Relaxed structures: R-3c Al2O3(01-12) on Pnma BaI2(101)

3 cells of Al2O3(01-12) on 1 of BaI2(101), with [01-1-1] along [010]; the film is strained by +3.3% and −2.4% in the plane and +0.0% along its normal. The learned potential PET-MAD placed the film on the substrate, for up to three pairs of terminations. DFT then relaxed up to 6 Å on each side of the interface, with the rest of the substrate held and the rest of the film rigid, and the same atoms of each slab alone.

The interface (60 Al, 12 Ba, 24 I and 90 O atoms), relaxed in r2SCAN+rVV10:
186
Lattice="5.2851 0 0 0 13.9117 0 0 0 51.2" pbc="T T F"
I 1.317 13.373 6.855
I 1.323 7.222 7.215
Ba 3.966 5.213 7.831
I 3.962 10.055 8.649
I 1.325 3.167 8.746
Ba 3.956 13.473 8.947
Ba 1.32 9.068 10.641
I 3.964 6.173 10.976
I 1.32 12.618 11.32
I 3.966 1.878 11.683
Ba 1.321 3.993 12.383
I 3.964 9.922 12.784
I 1.321 7.142 13.789
Ba 3.964 13.071 14.19
I 1.321 1.336 14.745
I 3.964 4.459 15.374
I 1.321 11.11 15.74
Ba 3.964 8.084 15.827
Ba 1.321 3.292 17.585
I 3.964 0.266 17.672
I 1.321 6.917 18.038
I 3.964 10.04 18.667
Ba 1.321 12.217 19.222
I 3.964 4.234 19.624
I 1.321 1.454 20.628
Ba 3.964 7.383 21.029
I 1.33 9.474 21.893
I 3.938 12.644 22.065
I 1.356 5.434 22.612
Ba 3.96 2.449 22.727
Ba 1.222 11.884 24.471
I 1.312 1.451 24.581
I 4.186 8.898 25.494
I 4.135 4.228 25.91
Ba 1.597 6.632 25.936
I 3.864 13.128 26.128
O 2.999 6.184 28.345
O 0.432 6.889 28.315
O 3.089 1.51 28.422
O 0.474 2.319 28.419
O 3.107 10.735 28.437
O 0.485 11.557 28.384
Al 4.053 2.953 28.683
Al 4.044 12.241 28.669
Al 1.41 0.865 28.795
Al 4.01 7.598 28.787
Al 1.42 10.151 28.834
Al 1.338 5.45 28.928
O 2.448 8.586 29.328
O 5.122 9.083 29.329
O 2.469 13.243 29.347
O 5.137 13.759 29.335
O 2.445 3.996 29.362
O 5.088 4.495 29.362
Al 3.634 0.728 30.078
Al 0.945 3.043 30.112
Al 3.609 5.335 30.11
Al 0.971 7.751 30.114
Al 3.641 10.036 30.096
Al 0.967 12.375 30.084
O 1.756 1.47 30.549
O 4.399 2.358 30.522
O 4.397 6.963 30.502
O 4.421 11.63 30.512
O 1.744 6.14 30.556
O 1.754 10.746 30.55
O 3.535 0.034 31.817
O 0.879 3.796 31.819
O 3.519 4.669 31.825
O 0.876 8.43 31.82
O 3.53 9.294 31.802
O 0.888 13.058 31.825
Al 1.698 0.749 32.202
Al 4.33 3.051 32.198
Al 1.689 5.387 32.221
Al 4.332 7.697 32.199
Al 1.692 10.039 32.21
Al 4.342 12.341 32.187
O 0.191 1.64 32.914
O 2.832 2.183 32.918
O 0.184 6.278 32.908
O 2.831 6.819 32.91
O 0.188 10.908 32.915
O 2.837 11.449 32.911
Al 3.969 0.754 33.602
Al 1.326 3.062 33.604
Al 3.969 5.391 33.602
Al 1.326 7.699 33.604
Al 3.969 10.029 33.602
Al 1.326 12.336 33.604
O 2.135 0.034 33.96
O 4.777 3.782 33.961
O 2.135 4.671 33.96
O 4.777 8.419 33.961
O 2.135 9.308 33.96
O 4.777 13.057 33.961
O 3.886 1.465 35.305
O 1.247 2.352 35.306
O 3.886 6.102 35.305
O 1.247 6.989 35.306
O 3.886 10.739 35.305
O 1.247 11.626 35.306
Al 2.057 0.744 35.663
Al 4.697 3.073 35.664
Al 2.057 5.381 35.663
Al 4.697 7.71 35.664
Al 2.057 10.018 35.663
Al 4.697 12.347 35.664
O 3.195 3.954 36.368
O 0.551 4.498 36.367
O 3.195 8.592 36.368
O 0.551 9.136 36.367
O 3.195 13.229 36.368
O 0.551 13.773 36.367
Al 4.333 0.743 37.074
Al 1.691 3.073 37.073
Al 4.333 5.381 37.074
Al 1.691 7.71 37.073
Al 4.333 10.018 37.074
Al 1.691 12.347 37.073
O 2.498 1.464 37.431
O 5.142 2.352 37.43
O 2.498 6.101 37.431
O 5.142 6.989 37.43
O 2.498 10.738 37.431
O 5.142 11.627 37.43
O 4.253 0.033 38.776
O 1.608 3.783 38.776
O 4.253 4.67 38.776
O 1.608 8.421 38.776
O 4.253 9.308 38.776
O 1.608 13.058 38.776
Al 2.418 0.754 39.134
Al 5.063 3.062 39.133
Al 2.418 5.391 39.134
Al 5.063 7.699 39.133
Al 2.418 10.028 39.134
Al 5.063 12.337 39.133
O 0.916 1.636 39.838
O 3.557 2.18 39.837
O 0.916 6.273 39.838
O 3.557 6.817 39.837
O 0.916 10.91 39.838
O 3.557 11.454 39.837
Al 4.694 0.756 40.54
Al 2.052 3.06 40.54
Al 4.694 5.393 40.54
Al 2.052 7.697 40.54
Al 4.694 10.031 40.54
Al 2.052 12.334 40.54
O 2.863 0.024 40.925
O 0.221 3.792 40.925
O 2.863 4.661 40.925
O 0.221 8.429 40.925
O 2.863 9.298 40.925
O 0.221 13.066 40.925
O 4.631 1.479 42.205
O 1.99 2.338 42.205
O 4.631 6.116 42.205
O 1.99 6.975 42.205
O 4.631 10.754 42.205
O 1.99 11.612 42.205
Al 2.768 0.721 42.649
Al 2.768 5.358 42.649
Al 2.768 9.996 42.649
Al 0.125 3.096 42.65
Al 0.125 7.733 42.65
Al 0.125 12.371 42.65
O 3.92 3.971 43.416
O 1.277 4.482 43.416
O 3.92 8.608 43.416
O 1.277 9.119 43.416
O 3.92 13.245 43.416
O 1.277 13.757 43.416
Al 4.993 0.88 43.936
Al 2.352 2.936 43.936
Al 4.993 5.518 43.936
Al 2.352 7.574 43.936
Al 4.993 10.155 43.936
Al 2.352 12.211 43.936
O 3.304 1.504 44.344
O 0.661 2.312 44.344
O 3.304 6.141 44.344
O 0.661 6.95 44.344
O 3.304 10.779 44.344
O 0.661 11.587 44.344

The strained slab of R-3c Al2O3(01-12) alone (60 Al and 90 O atoms), relaxed in r2SCAN+rVV10:
150
Lattice="5.2851 0 0 0 13.9117 0 0 0 30.24" pbc="T T F"
O 3.092 1.515 7.15
O 0.45 2.323 7.15
O 3.093 6.152 7.15
O 0.45 6.96 7.15
O 3.093 10.789 7.15
O 0.45 11.598 7.15
Al 1.401 0.89 7.555
Al 4.043 2.949 7.555
Al 1.401 5.527 7.555
Al 4.043 7.586 7.555
Al 1.401 10.164 7.555
Al 4.043 12.223 7.555
O 2.475 3.982 8.081
O 5.118 4.493 8.081
O 2.475 8.619 8.081
O 5.118 9.131 8.081
O 2.475 13.257 8.081
O 5.118 13.768 8.081
Al 3.624 0.733 8.841
Al 0.982 3.105 8.841
Al 3.624 5.37 8.84
Al 0.982 7.742 8.841
Al 3.624 10.008 8.841
Al 0.982 12.379 8.841
O 1.759 1.488 9.286
O 4.401 2.35 9.286
O 1.759 6.125 9.286
O 4.401 6.987 9.286
O 1.758 10.762 9.286
O 4.401 11.625 9.286
O 3.533 0.037 10.562
O 0.89 3.802 10.562
O 3.533 4.674 10.562
O 0.89 8.439 10.562
O 3.533 9.311 10.562
O 0.89 13.076 10.562
Al 1.7 0.767 10.953
Al 4.342 3.071 10.953
Al 1.7 5.404 10.953
Al 4.342 7.708 10.953
Al 1.7 10.042 10.953
Al 4.342 12.346 10.953
O 0.196 1.649 11.661
O 2.839 2.19 11.66
O 0.196 6.286 11.661
O 2.839 6.827 11.66
O 0.196 10.923 11.661
O 2.839 11.464 11.66
Al 3.977 0.765 12.35
Al 3.977 5.402 12.35
Al 3.977 10.04 12.35
Al 1.334 3.073 12.351
Al 1.334 7.71 12.351
Al 1.334 12.348 12.351
O 2.143 0.045 12.707
O 4.784 3.793 12.708
O 2.143 4.682 12.707
O 4.784 8.431 12.708
O 2.143 9.319 12.707
O 4.784 13.068 12.708
O 3.894 1.476 14.053
O 1.254 2.363 14.053
O 3.894 6.113 14.053
O 1.254 7 14.053
O 3.894 10.75 14.053
O 1.254 11.637 14.053
Al 2.064 0.755 14.41
Al 4.704 3.084 14.411
Al 2.064 5.392 14.41
Al 4.704 7.721 14.411
Al 2.064 10.029 14.41
Al 4.704 12.358 14.411
O 3.202 3.966 15.115
O 0.558 4.509 15.114
O 3.202 8.603 15.115
O 0.558 9.147 15.114
O 3.202 13.24 15.115
O 0.558 13.784 15.114
Al 4.341 0.754 15.821
Al 1.698 3.084 15.82
Al 4.341 5.392 15.821
Al 1.698 7.721 15.82
Al 4.341 10.029 15.821
Al 1.698 12.358 15.82
O 2.506 1.475 16.179
O 5.15 2.363 16.178
O 2.506 6.112 16.179
O 5.15 7 16.178
O 2.506 10.749 16.179
O 5.15 11.638 16.178
O 4.261 0.044 17.523
O 1.615 3.794 17.523
O 4.261 4.682 17.523
O 1.615 8.432 17.523
O 4.261 9.319 17.523
O 1.615 13.069 17.523
Al 2.426 0.765 17.881
Al 5.071 3.073 17.881
Al 2.426 5.402 17.881
Al 5.071 7.711 17.881
Al 2.426 10.04 17.881
Al 5.071 12.348 17.881
O 0.924 1.647 18.585
O 3.565 2.191 18.585
O 0.924 6.284 18.585
O 3.565 6.828 18.585
O 0.924 10.921 18.585
O 3.565 11.465 18.585
Al 4.702 0.767 19.288
Al 2.059 3.071 19.288
Al 4.702 5.404 19.288
Al 2.059 7.708 19.288
Al 4.702 10.042 19.288
Al 2.059 12.345 19.288
O 2.87 0.035 19.672
O 0.229 3.803 19.672
O 2.87 4.672 19.672
O 0.229 8.44 19.672
O 2.87 9.309 19.672
O 0.229 13.078 19.672
O 4.638 1.49 20.953
O 1.997 2.349 20.952
O 4.638 6.127 20.953
O 1.997 6.986 20.952
O 4.638 10.765 20.953
O 1.997 11.623 20.952
Al 2.776 0.732 21.397
Al 0.133 3.107 21.397
Al 2.776 5.37 21.397
Al 0.133 7.744 21.397
Al 2.776 10.007 21.397
Al 0.133 12.382 21.397
O 3.927 3.982 22.164
O 1.285 4.493 22.163
O 3.927 8.619 22.164
O 1.285 9.13 22.163
O 3.927 13.257 22.164
O 1.285 13.768 22.163
Al 5.001 0.891 22.683
Al 2.359 2.947 22.683
Al 5.001 5.529 22.683
Al 2.359 7.585 22.683
Al 5.001 10.166 22.683
Al 2.359 12.222 22.683
O 3.311 1.515 23.091
O 0.668 2.324 23.091
O 3.311 6.153 23.091
O 0.668 6.961 23.091
O 3.311 10.79 23.091
O 0.668 11.598 23.091

The interface (60 Al, 12 Ba, 24 I and 90 O atoms), relaxed in r2SCAN+rVV10:
186
Lattice="5.2851 0 0 0 13.9117 0 0 0 53.76" pbc="T T F"
I 3.968 1.032 7.218
Ba 1.323 0.288 9.229
I 3.955 11.387 9.565
I 3.954 7.244 10.359
Ba 1.308 9.549 11.139
I 3.964 1.849 11.304
I 1.321 12.805 12.485
Ba 3.96 4.832 12.982
I 1.317 6.976 13.449
I 3.964 10.147 14.048
I 1.321 2.886 14.414
Ba 3.964 13.772 14.501
I 3.964 5.954 16.346
Ba 1.321 8.98 16.259
I 1.321 12.605 16.712
I 3.964 1.816 17.341
Ba 1.321 3.993 17.896
I 3.964 9.922 18.298
I 1.321 7.142 19.302
Ba 3.964 13.071 19.703
I 1.321 1.336 20.258
I 3.964 4.459 20.888
Ba 3.964 8.084 21.341
I 1.321 11.11 21.253
Ba 1.321 3.292 23.098
I 3.964 0.266 23.185
I 1.315 6.907 23.366
Ba 1.234 12.068 24.645
I 3.882 9.859 24.814
I 3.989 4.376 25.298
I 1.462 1.339 25.83
Ba 3.827 6.776 27.88
Ba 4.068 1.95 28.005
I 1.159 8.783 28.22
I 0.296 12.737 28.215
I 1.317 4.25 28.348
O 0.086 1.465 30.543
O 2.813 2.2 30.529
O 2.799 6.835 30.499
O 0.088 6.101 30.584
O 2.792 11.513 30.616
O 0.136 10.678 30.679
Al 1.087 2.906 30.915
Al 1.073 7.576 30.884
Al 1.074 12.161 30.853
Al 3.735 10.083 31.026
Al 3.702 0.745 31.096
Al 3.708 5.423 31.085
O 4.786 3.915 31.537
O 4.78 8.526 31.543
O 2.178 9.037 31.542
O 2.144 13.702 31.529
O 2.172 4.407 31.566
O 4.779 13.196 31.58
Al 0.671 0.644 32.292
Al 3.3 3.024 32.31
Al 0.676 5.32 32.288
Al 3.297 7.686 32.304
Al 0.679 9.958 32.304
Al 3.263 12.268 32.308
O 4.091 1.434 32.747
O 1.455 2.276 32.683
O 4.082 6.067 32.748
O 1.468 6.922 32.683
O 1.449 11.575 32.729
O 4.068 10.679 32.763
O 3.211 3.731 34.016
O 0.57 4.602 34
O 3.211 8.361 34.026
O 0.576 9.237 34.013
O 3.209 13.01 34.02
O 0.573 13.888 34.02
Al 4.027 0.688 34.412
Al 1.379 2.995 34.387
Al 4.024 5.332 34.412
Al 1.385 7.636 34.386
Al 4.019 9.969 34.414
Al 1.376 12.274 34.399
O 2.518 1.58 35.101
O 5.163 2.123 35.105
O 2.516 6.21 35.104
O 5.166 6.752 35.103
O 2.518 10.851 35.117
O 5.162 11.393 35.115
Al 1.014 0.693 35.801
Al 3.657 3.001 35.802
Al 1.014 5.33 35.801
Al 3.657 7.638 35.802
Al 1.014 9.968 35.801
Al 3.657 12.275 35.802
O 1.822 3.721 36.159
O 4.466 4.61 36.158
O 1.822 8.358 36.159
O 4.466 9.247 36.158
O 1.822 12.996 36.159
O 4.466 13.884 36.158
O 0.931 1.404 37.504
O 3.577 2.291 37.504
O 0.931 6.041 37.504
O 3.577 6.928 37.504
O 0.931 10.678 37.504
O 3.577 11.565 37.504
Al 4.387 0.683 37.861
Al 1.742 3.012 37.862
Al 4.387 5.32 37.861
Al 1.742 7.649 37.862
Al 4.387 9.957 37.861
Al 1.742 12.286 37.862
O 0.24 3.893 38.566
O 2.881 4.437 38.565
O 0.24 8.531 38.566
O 2.881 9.075 38.565
O 0.24 13.168 38.566
O 2.881 13.712 38.565
Al 1.378 0.682 39.272
Al 4.021 3.012 39.271
Al 1.378 5.32 39.272
Al 4.021 7.649 39.271
Al 1.378 9.957 39.272
Al 4.021 12.286 39.271
O 4.829 1.403 39.63
O 2.187 2.291 39.629
O 4.829 6.04 39.63
O 2.187 6.928 39.629
O 4.829 10.677 39.63
O 2.187 11.566 39.629
O 3.938 3.722 40.974
O 1.298 4.609 40.974
O 3.938 8.36 40.974
O 1.298 9.247 40.974
O 3.938 12.997 40.974
O 1.298 13.884 40.974
Al 4.749 0.693 41.333
Al 2.108 3.001 41.332
Al 4.749 5.33 41.333
Al 2.108 7.638 41.332
Al 4.749 9.967 41.333
Al 2.108 12.276 41.332
O 3.246 1.575 42.037
O 0.602 2.119 42.036
O 3.246 6.212 42.037
O 0.602 6.756 42.036
O 3.246 10.849 42.037
O 0.602 11.393 42.036
Al 1.739 0.695 42.739
Al 4.382 2.999 42.739
Al 1.739 5.332 42.739
Al 4.382 7.636 42.739
Al 1.739 9.97 42.739
Al 4.382 12.273 42.739
O 2.552 3.731 43.124
O 5.193 4.6 43.123
O 2.552 8.368 43.124
O 5.193 9.237 43.123
O 2.552 13.005 43.124
O 5.193 13.874 43.123
O 1.676 1.418 44.404
O 4.32 2.277 44.403
O 1.676 6.055 44.404
O 4.32 6.914 44.403
O 1.676 10.692 44.404
O 4.32 11.551 44.403
Al 5.098 0.66 44.848
Al 2.456 3.035 44.848
Al 5.098 5.297 44.848
Al 2.456 7.672 44.848
Al 5.098 9.935 44.848
Al 2.456 12.309 44.848
O 0.965 3.91 45.615
O 3.608 4.421 45.614
O 0.965 8.547 45.615
O 3.608 9.058 45.614
O 0.965 13.184 45.615
O 3.608 13.695 45.614
Al 2.038 0.819 46.135
Al 4.682 2.875 46.134
Al 2.038 5.456 46.135
Al 4.682 7.513 46.134
Al 2.038 10.094 46.135
Al 4.682 12.15 46.134
O 0.349 1.443 46.543
O 2.991 2.252 46.542
O 0.349 6.08 46.543
O 2.991 6.889 46.542
O 0.349 10.718 46.543
O 2.991 11.526 46.542

The interface (60 Al, 12 Ba, 24 I and 90 O atoms), relaxed in r2SCAN+rVV10:
186
Lattice="5.2851 0 0 0 13.9117 0 0 0 51.84" pbc="T T F"
I 4.001 1.559 6.573
I 1.32 6.856 7.961
Ba 3.965 4.605 8.133
I 3.961 10.314 9.07
I 1.329 2.726 9.542
Ba 3.949 13.816 9.533
Ba 1.319 8.965 11.029
I 3.965 5.992 11.31
I 1.314 12.635 11.573
I 3.966 1.822 12.374
Ba 1.321 3.993 12.869
I 3.964 9.922 13.27
I 1.321 7.142 14.275
Ba 3.964 13.071 14.676
I 1.321 1.336 15.231
I 3.964 4.459 15.86
I 1.321 11.11 16.226
Ba 3.964 8.084 16.313
Ba 1.321 3.292 18.071
I 3.964 0.266 18.158
I 1.321 6.917 18.524
I 3.964 10.04 19.153
Ba 1.321 12.217 19.708
I 3.964 4.234 20.11
I 1.321 1.454 21.114
Ba 3.964 7.383 21.515
I 1.32 9.562 22.063
I 4.111 12.767 22.561
I 1.302 5.233 23.212
Ba 3.982 2.6 23.376
Ba 1.538 11.907 24.535
I 3.867 8.185 24.805
I 1.355 1.244 25.405
Ba 1.325 6.714 26.629
I 3.97 4.338 26.742
I 0.928 10.012 27.073
O 0.534 7.41 29.219
O 3.212 2.022 29.34
O 0.596 2.848 29.332
O 3.141 6.698 29.268
O 3.252 11.347 29.341
O 0.58 12.186 29.373
Al 4.169 3.482 29.596
Al 1.536 10.712 29.624
Al 1.526 1.402 29.741
Al 4.127 8.119 29.732
Al 1.481 6.019 29.845
Al 4.173 12.788 29.779
O 2.588 9.144 30.24
O 5.239 0.411 30.299
O 2.57 4.528 30.283
O 5.222 5.025 30.259
O 5.223 9.623 30.262
O 2.603 13.788 30.291
Al 3.747 1.298 31.029
Al 1.067 3.6 31.029
Al 3.744 5.865 31.025
Al 1.099 8.323 31.026
Al 3.731 10.547 31.018
Al 1.116 12.898 31.037
O 4.521 2.912 31.445
O 4.52 7.491 31.434
O 1.881 11.267 31.444
O 1.882 2.018 31.477
O 1.864 6.696 31.476
O 4.524 12.148 31.488
O 1.001 4.342 32.74
O 3.64 5.209 32.746
O 0.996 8.973 32.745
O 3.644 9.829 32.737
O 3.657 0.577 32.751
O 1.015 13.601 32.754
Al 1.82 1.295 33.137
Al 4.455 3.601 33.127
Al 1.813 5.937 33.142
Al 4.457 8.236 33.124
Al 1.816 10.577 33.126
Al 4.46 12.88 33.139
O 0.314 2.184 33.838
O 2.955 2.726 33.843
O 0.308 6.819 33.836
O 2.953 7.358 33.837
O 0.314 11.452 33.845
O 2.955 11.992 33.839
Al 4.093 1.297 34.531
Al 1.45 3.605 34.532
Al 4.093 5.934 34.531
Al 1.45 8.242 34.532
Al 4.093 10.572 34.531
Al 1.45 12.88 34.532
O 2.259 0.577 34.889
O 4.9 4.325 34.889
O 2.259 5.214 34.889
O 4.9 8.963 34.889
O 2.259 9.851 34.889
O 4.9 13.6 34.889
O 4.01 2.008 36.234
O 1.37 2.895 36.234
O 4.01 6.645 36.234
O 1.37 7.532 36.234
O 4.01 11.282 36.234
O 1.37 12.169 36.234
Al 2.18 1.287 36.591
Al 4.82 3.616 36.592
Al 2.18 5.924 36.591
Al 4.82 8.253 36.592
Al 2.18 10.561 36.591
Al 4.82 12.89 36.592
O 0.674 0.404 37.295
O 3.318 4.497 37.296
O 0.674 5.042 37.295
O 3.318 9.135 37.296
O 0.674 9.679 37.295
O 3.318 13.772 37.296
Al 4.457 1.286 38.002
Al 1.814 3.616 38.001
Al 4.457 5.924 38.002
Al 1.814 8.253 38.001
Al 4.457 10.561 38.002
Al 1.814 12.89 38.001
O 2.622 2.007 38.36
O 5.266 2.895 38.359
O 2.622 6.644 38.36
O 5.266 7.532 38.359
O 2.622 11.281 38.36
O 5.266 12.17 38.359
O 4.377 0.576 39.704
O 1.731 4.327 39.704
O 4.377 5.214 39.704
O 1.731 8.964 39.704
O 4.377 9.851 39.704
O 1.731 13.601 39.704
Al 2.542 1.297 40.063
Al 5.187 3.605 40.062
Al 2.542 5.934 40.063
Al 5.187 8.243 40.062
Al 2.542 10.572 40.063
Al 5.187 12.88 40.062
O 1.04 2.179 40.767
O 3.681 2.723 40.766
O 1.04 6.816 40.767
O 3.681 7.36 40.766
O 1.04 11.453 40.767
O 3.681 11.997 40.766
Al 4.818 1.299 41.469
Al 2.175 3.603 41.469
Al 4.818 5.936 41.469
Al 2.175 8.24 41.469
Al 4.818 10.574 41.469
Al 2.175 12.877 41.469
O 2.986 0.567 41.853
O 0.345 4.335 41.854
O 2.986 5.204 41.853
O 0.345 8.972 41.854
O 2.986 9.841 41.853
O 0.345 13.61 41.854
O 4.754 2.022 43.134
O 2.113 2.881 43.133
O 4.754 6.659 43.134
O 2.113 7.518 43.133
O 4.754 11.297 43.134
O 2.113 12.155 43.133
Al 2.891 1.264 43.578
Al 0.249 3.639 43.578
Al 2.891 5.902 43.578
Al 0.249 8.277 43.578
Al 2.891 10.539 43.578
Al 0.249 12.914 43.578
O 1.401 0.388 44.344
O 4.043 4.514 44.345
O 1.401 5.025 44.344
O 4.043 9.151 44.345
O 1.401 9.662 44.344
O 4.043 13.789 44.345
Al 5.117 1.423 44.865
Al 2.475 3.479 44.864
Al 5.117 6.061 44.865
Al 2.475 8.117 44.864
Al 5.117 10.698 44.865
Al 2.475 12.754 44.864
O 3.427 2.047 45.273
O 0.785 2.856 45.273
O 3.427 6.685 45.273
O 0.785 7.493 45.273
O 3.427 11.322 45.273
O 0.785 12.13 45.273
